Relaxed crystal structures

Ta5W3 (P4/mmm), relaxed in r2SCAN+rVV10:
{"group": "P4/mmm", "cell": {"a": 3.235, "c": 12.966}, "sites": [["Ta", "1a", 0, 0, 0], ["Ta", "2g", 0, 0, 0.2442], ["Ta", "2h", 0.5, 0.5, 0.3787], ["W", "1b", 0, 0, 0.5], ["W", "2h", 0.5, 0.5, 0.1248]]}

Ta5W3 (Im-3m), no spin, relaxed in r2SCAN+rVV10:
{"group": "Im-3m", "cell": {"a": 6.468}, "sites": [["Ta", "2a", 0, 0, 0], ["W", "6b", 0, 0.5, 0.5], ["Ta", "8c", 0.25, 0.25, 0.25]]}

Ta5W4 (I4/mmm), relaxed in r2SCAN+rVV10:
{"group": "I4/mmm", "cell": {"a": 9.707, "c": 3.216}, "sites": [["Ta", "2a", 0, 0, 0], ["Ta", "8i", 0.3269, 0, 0], ["W", "8h", 0.3309, 0.3309, 0]]}

Ta6W (R-3), relaxed in r2SCAN+rVV10:
{"group": "R-3", "cell": {"a": 12.228, "c": 2.842}, "sites": [["Ta", "18f", 0.0473, 0.2362, 0.6785], ["W", "3a", 0, 0, 0]]}

Ta5W (C2/m), relaxed in r2SCAN+rVV10:
{"group": "C2/m", "cell": {"a": 10.369, "b": 3.249, "c": 6.565, "beta": 108.4}, "sites": [["Ta", "2a", 0, 0, 0], ["Ta", "4i", 0.3352, 0, 0.1732], ["Ta", "4i", 0.3391, 0, 0.6633], ["W", "2c", 0, 0, 0.5]]}

Ta3W (Fm-3m), relaxed in r2SCAN+rVV10:
{"group": "Fm-3m", "cell": {"a": 6.507}, "sites": [["Ta", "4a", 0, 0, 0], ["Ta", "8c", 0.25, 0.25, 0.25], ["W", "4b", 0.5, 0.5, 0.5]]}

Ta5W2 (R-3m), relaxed in r2SCAN+rVV10:
{"group": "R-3m", "cell": {"a": 4.614, "c": 19.576}, "sites": [["Ta", "3a", 0, 0, 0], ["Ta", "6c", 0, 0, 0.1463], ["Ta", "6c", 0, 0, 0.4256], ["W", "6c", 0, 0, 0.2849]]}

TaW (Cmmm), relaxed in r2SCAN+rVV10:
{"group": "Cmmm", "cell": {"a": 3.216, "b": 4.592, "c": 4.508}, "sites": [["Ta", "2a", 0, 0, 0], ["W", "2c", 0.5, 0, 0.5]]}

TaW8 (I4/mmm), relaxed in r2SCAN+rVV10:
{"group": "I4/mmm", "cell": {"a": 9.522, "c": 3.175}, "sites": [["Ta", "2a", 0, 0, 0], ["W", "8h", 0.3313, 0.3313, 0], ["W", "8i", 0.3339, 0, 0]]}

Ta8W (I4/mmm), relaxed in PBEsol:
{"group": "I4/mmm", "cell": {"a": 9.81, "c": 3.253}, "sites": [["Ta", "8h", 0.3367, 0.3367, 0], ["Ta", "8i", 0.334, 0, 0], ["W", "2a", 0, 0, 0]]}

Ta6W (R-3), relaxed in PBEsol:
{"group": "R-3", "cell": {"a": 12.181, "c": 2.833}, "sites": [["Ta", "18f", 0.0474, 0.2363, 0.6769], ["W", "3a", 0, 0, 0]]}
